Relaxed surfaces of AgIn2SbTe2 (I-4m2)

Miller indices refer to the conventional cell with roughly a = 4.7 Å, c = 19.6 Å. A slab's termination, or an adsorbate's site, needn't be the most stable one. Unless it was free, the lattice is the bulk crystal's, which may come from another functional.

A (001) slab (4 Ag, 8 In, 4 Sb and 8 Te atoms), relaxed in r2SCAN+rVV10:
24
Lattice="6.3712 0 0 0 6.3712 0 0 0 33.7411" pbc="T T F"
Ag 0 0 8.397
Te 4.534 1.837 8.516
Te 1.837 4.534 8.516
In 3.186 0 10.233
In 0 3.186 10.233
Sb 1.556 1.556 11.91
Sb 4.815 4.815 11.91
In 3.186 3.186 13.506
In 0 0 13.633
Te 4.751 1.62 15.267
Te 1.62 4.751 15.267
Ag 3.186 0 16.871
Ag 0 3.186 16.871
Te 1.566 1.566 18.474
Te 4.805 4.805 18.474
In 3.186 3.186 20.108
In 0 0 20.236
Sb 4.742 1.629 21.831
Sb 1.629 4.742 21.831
In 3.186 0 23.508
In 0 3.186 23.508
Te 1.349 1.349 25.225
Te 5.022 5.022 25.225
Ag 3.186 3.186 25.344

A (001) slab (6 Ag, 12 In, 6 Sb and 12 Te atoms), relaxed in r2SCAN+rVV10 with the first 14 atoms held:
36
Lattice="6.3712 0 0 0 6.3712 0 0 0 43.4117" pbc="T T F"
Ag 3.186 0 16.871
Ag 0 3.186 16.871
Te 1.593 1.593 18.436
Te 4.778 4.778 18.436
In 0 0 20.086
In 3.186 3.186 20.086
Sb 4.778 1.593 21.706
Sb 1.593 4.778 21.706
In 3.186 0 23.326
In 0 3.186 23.326
Te 1.593 1.593 24.975
Te 4.778 4.778 24.975
Ag 0 0 26.541
Ag 3.186 3.186 26.541
Ag 0 0 8.368
Te 4.535 1.836 8.499
Te 1.836 4.535 8.499
In 3.186 0 10.218
In 0 3.186 10.218
Sb 1.558 1.558 11.895
Sb 4.813 4.813 11.895
In 3.186 3.186 13.498
In 0 0 13.614
Te 4.756 1.615 15.253
Te 1.615 4.756 15.253
Te 4.756 1.57 28.158
Te 1.615 4.801 28.158
In 0 3.186 29.798
In 3.186 0 29.914
Sb 1.558 1.627 31.517
Sb 4.813 4.744 31.517
In 0 0 33.194
In 3.186 3.186 33.194
Te 4.535 1.349 34.912
Te 1.836 5.022 34.912
Ag 0 3.186 35.043
